Relaxed structures: In0.125Ga0.875As/Al0.0625Ga0.9375As on GaAs(001)

Each layer is strained to the substrate's lattice, and an alloy is one quasirandom cell.

A superlattice of the two layers (Al2As48Ga42In4), relaxed in r2SCAN:
96
Lattice="7.9917 0 0 0 7.9917 0 0 0 34.2251" pbc="T T T"
Ga 0.024 4.02 0.716
Ga 3.973 4.016 0.732
In 0.024 7.977 0.723
Ga 3.966 7.973 0.733
As 5.999 4.092 2.092
As 1.996 4 2.192
As 5.9 7.894 2.178
As 2.084 0.004 2.279
In 5.984 2.019 3.632
Ga 5.978 5.974 3.64
Ga 2.015 2.019 3.656
Ga 2.011 5.979 3.651
As 0.087 1.999 5.138
As 3.997 5.977 5.08
As 7.988 5.992 5.058
As 3.914 2.007 5.16
Ga 0.015 4.011 6.513
Ga 3.984 4.009 6.516
Ga 0.014 7.975 6.513
Ga 3.983 7.972 6.515
As 2.012 4.009 7.925
As 5.982 3.996 7.905
As 1.999 7.978 7.944
As 5.994 7.99 7.924
Ga 2.014 2.011 9.335
Ga 5.979 2.01 9.335
Ga 2.013 5.981 9.334
Ga 5.977 5.98 9.333
As 0.002 2.084 10.711
As 0.011 5.91 10.69
As 3.995 1.993 10.79
As 3.981 5.995 10.769
Ga 0.022 4.012 12.193
Ga 3.983 4.007 12.195
In 0.023 7.981 12.217
Ga 3.978 7.975 12.21
As 5.998 4.081 13.569
As 2.005 3.995 13.654
As 5.898 7.898 13.672
As 2.096 0.004 13.757
Ga 2.026 2.025 15.128
In 5.982 2.023 15.127
Ga 2.019 5.969 15.118
Ga 5.973 5.962 15.114
As 0.001 5.99 16.517
As 0.101 1.998 16.613
As 3.996 5.964 16.562
As 3.91 2.018 16.655
Ga 0.02 4.017 17.978
Ga 3.979 4.014 18.029
Al 0.02 7.969 17.971
Ga 3.979 7.967 17.986
As 1.988 4.019 19.429
As 6.006 3.999 19.389
As 1.993 7.965 19.411
As 6 7.987 19.371
Ga 1.996 1.993 20.801
Ga 5.996 1.994 20.793
Ga 1.997 5.997 20.845
Ga 5.997 5.996 20.801
As 3.998 1.998 22.208
As 7.99 1.995 22.212
As 4.007 5.994 22.225
As 7.982 5.996 22.229
Ga 3.999 0.003 23.626
Ga 7.988 0.003 23.627
Ga 3.999 3.992 23.626
Ga 7.988 3.992 23.626
As 1.995 0.001 25.031
As 5.996 0.003 25.035
As 1.998 3.995 25.034
As 5.994 3.994 25.039
Ga 1.994 1.997 26.443
Ga 5.996 1.996 26.443
Ga 1.994 5.996 26.444
Ga 5.996 5.996 26.443
As 3.997 1.988 27.842
As 3.996 6.005 27.847
As 7.988 1.994 27.86
As 7.99 6 27.865
Ga 3.998 3.993 29.227
Ga 3.997 0.005 29.274
Al 7.986 0.005 29.281
Ga 7.987 3.994 29.268
As 2.021 3.987 30.642
As 1.998 0.013 30.682
As 5.989 0.005 30.701
As 5.967 3.995 30.661
Ga 2.017 5.978 32.047
Ga 2.018 2.019 32.092
Ga 5.967 2.019 32.102
Ga 5.966 5.978 32.092
As 0.019 5.907 33.419
As 0.001 2.093 33.46
As 3.965 5.993 33.515
As 3.988 2.001 33.556
